Relaxed structures from a DFT study of the aqueous equilibrium [B(OH)4]⁻ + C3H4O4 ⇌ [B(C3H2O4)(OH)2]⁻ + 2 H2O; ligand, in any protonation state: malonate

They can include metastable forms and fragments. Learned potentials proposed many of the starting structures.

A dissolved species (1 B, 3 C, 4 H and 6 O atoms, charge -1, singlet), relaxed in B3LYP-D4 in a continuum of water:
14
pbc="F F F"
B 0.182 0.206 -1.223
O 0.174 1.368 -0.249
C 0.152 1.2 1.05
O 0.23 2.149 1.822
C 0.031 -0.226 1.547
C -0.785 -1.13 0.645
O -0.74 -0.871 -0.636
O -1.447 -2.06 1.094
H -0.364 -0.244 2.569
H 1.054 -0.643 1.576
O -0.355 0.613 -2.481
O 1.534 -0.262 -1.313
H -1.289 0.857 -2.417
H 1.622 -0.956 -1.982

A dissolved species (1 B, 3 C, 6 H and 7 O atoms, charge -1, singlet), relaxed in B3LYP-D4 in a continuum of water:
17
pbc="F F F"
B -1.396 0.264 0.538
O -0.642 1.124 -0.514
C 0.383 0.832 -1.262
O 0.833 1.648 -2.067
C 1.054 -0.538 -1.13
C 2.267 -0.484 -0.211
O 3.411 -0.564 -0.633
O 2.032 -0.351 1.08
H 0.343 -1.279 -0.746
H 1.399 -0.838 -2.125
O -0.46 -0.141 1.605
O -2.394 1.129 1.126
O -1.904 -0.878 -0.19
H -3.084 1.35 0.486
H -2.383 -1.471 0.405
H -0.488 0.491 2.339
H 1.03 -0.292 1.299

A dissolved species (1 B, 3 C, 6 H and 7 O atoms, charge -1, singlet), relaxed in B3LYP-D4 in a continuum of water:
17
pbc="F F F"
B -1.477 0.13 0.477
O -0.747 1.132 -0.457
C 0.32 0.98 -1.19
O 0.776 1.917 -1.845
C 1.023 -0.379 -1.235
C 2.224 -0.431 -0.301
O 3.375 -0.45 -0.715
O 1.973 -0.462 0.993
H 0.326 -1.182 -0.967
H 1.386 -0.531 -2.257
O -0.518 -0.33 1.514
O -2.591 0.855 1.044
O -1.914 -0.971 -0.343
H -2.309 1.619 1.566
H -2.254 -1.691 0.205
H -0.559 0.23 2.304
H 0.965 -0.437 1.206

A dissolved species with 12 outer waters (1 B, 3 C, 28 H and 18 O atoms, charge -1, singlet), relaxed in B3LYP-D4 in a continuum of water:
50
pbc="F F F"
B 1.165 -0.41 -1.475
O 1.296 0.945 -0.807
C 1.58 1.108 0.447
O 1.719 2.24 0.92
C 1.749 -0.139 1.281
C 0.872 -1.285 0.835
O 0.578 -1.367 -0.424
O 0.465 -2.128 1.644
H 1.596 0.076 2.343
H 2.796 -0.47 1.152
O 0.211 -0.294 -2.542
O 2.464 -0.815 -1.877
H -0.733 -0.26 -2.243
H 2.462 -1.689 -2.325
O -3.061 -1.125 0.489
H -2.643 -2.006 0.618
H -2.45 -0.479 0.928
O 0.263 3.897 -0.964
H 0.87 3.415 -0.365
H 0.269 3.373 -1.8
O -2.091 3.14 0.209
H -2.354 3.841 0.824
H -1.261 3.473 -0.221
O 0.258 -2.163 -4.509
H 0.2 -1.465 -3.805
H -0.576 -2.652 -4.448
O -1.757 -3.58 0.904
H -0.897 -3.15 1.123
H -1.597 -4.039 0.065
O 0.222 2.404 -3.343
H -0.602 2.538 -3.835
H 0.225 1.446 -3.111
O 0.383 -1.541 4.344
H 0.437 -1.798 3.394
H -0.257 -2.156 4.735
O 2.422 -3.273 -3.247
H 1.611 -3.012 -3.749
H 2.137 -3.994 -2.665
O -1.347 0.752 1.41
H -1.119 0.896 2.359
H -1.612 1.63 1.051
O -0.611 1.047 4.063
H -0.263 0.141 4.229
H 0.189 1.617 3.985
O -2.443 -0.16 -1.969
H -2.712 -0.571 -1.105
H -2.928 -0.652 -2.647
O 1.652 2.617 3.653
H 1.503 3.564 3.796
H 1.724 2.514 2.674
